Relaxed structures: Im-3m W(110) on Im-3m K(110)

6 cells of W(110) on 2 of K(110), with [1-1-1] along [001]; the film is strained by −3.1% and −3.1% in the plane and +2.5% along its normal. The learned potential PET-MAD placed the film on the substrate, for up to three pairs of terminations. DFT then relaxed up to 6 Å on each side of the interface, with the rest of the substrate held and the rest of the film rigid, and the same atoms of each slab alone.

The interface (K8W36), relaxed in r2SCAN+rVV10:
44
Lattice="3.0623 4.3307 0 -6.1246 4.3307 0 0 0 40.32" pbc="T T F"
K -3.061 2.164 7.295
K -4.592 6.495 7.295
K 0 0 11.039
K -1.531 4.331 11.039
K -3.153 2.24 14.744
K 1.432 2.231 14.753
K -1.474 4.356 18.539
K -3.026 8.63 18.562
W -1.476 2.368 21.703
W 1.585 2.365 21.694
W -3.012 4.534 21.722
W 0.057 4.527 21.726
W -1.477 6.69 21.694
W 0.054 0.199 21.779
W -3.01 2.365 23.968
W 0.053 2.368 23.978
W -4.538 4.529 23.974
W -1.478 4.53 23.966
W 1.581 4.529 23.977
W -3.009 6.691 23.976
W 0.052 0.199 26.27
W -1.48 2.364 26.268
W 1.583 2.364 26.269
W -3.01 4.529 26.268
W 0.052 4.53 26.268
W -1.479 6.694 26.267
W -3.01 2.364 28.551
W 0.052 2.364 28.551
W -4.542 4.529 28.551
W -1.479 4.529 28.551
W 1.583 4.529 28.551
W -3.01 6.695 28.551
W 0.055 0.197 30.829
W -1.476 2.362 30.829
W 1.586 2.362 30.829
W -3.007 4.527 30.829
W 0.055 4.527 30.829
W -1.476 6.693 30.829
W -3.001 2.361 33.042
W 0.061 2.361 33.042
W -4.532 4.526 33.042
W -1.47 4.526 33.042
W 1.592 4.526 33.042
W -3.001 6.691 33.042

The strained slab of Im-3m W(110) alone (W36), relaxed in r2SCAN+rVV10:
36
Lattice="3.0623 4.3307 0 -6.1246 4.3307 0 0 0 25.6" pbc="T T F"
W 0.05 0.202 7.123
W -1.481 2.367 7.123
W 1.581 2.367 7.123
W -3.012 4.533 7.123
W 0.05 4.533 7.123
W -1.481 6.698 7.123
W -3.014 2.367 9.361
W 0.049 2.367 9.361
W -4.545 4.533 9.361
W -1.482 4.533 9.361
W 1.58 4.533 9.361
W -3.014 6.698 9.361
W 0.048 0.202 11.661
W -1.483 2.367 11.661
W 1.579 2.367 11.661
W -3.014 4.533 11.661
W 0.048 4.533 11.661
W -1.483 6.698 11.661
W -3.014 2.368 13.945
W 0.048 2.368 13.945
W -4.546 4.533 13.945
W -1.483 4.533 13.945
W 1.579 4.533 13.945
W -3.014 6.698 13.945
W 0.051 0.201 16.224
W -1.48 2.366 16.224
W 1.582 2.366 16.224
W -3.011 4.531 16.224
W 0.051 4.531 16.224
W -1.48 6.697 16.224
W -3.005 2.365 18.437
W 0.057 2.365 18.437
W -4.536 4.53 18.437
W -1.474 4.53 18.437
W 1.588 4.53 18.437
W -3.005 6.695 18.437
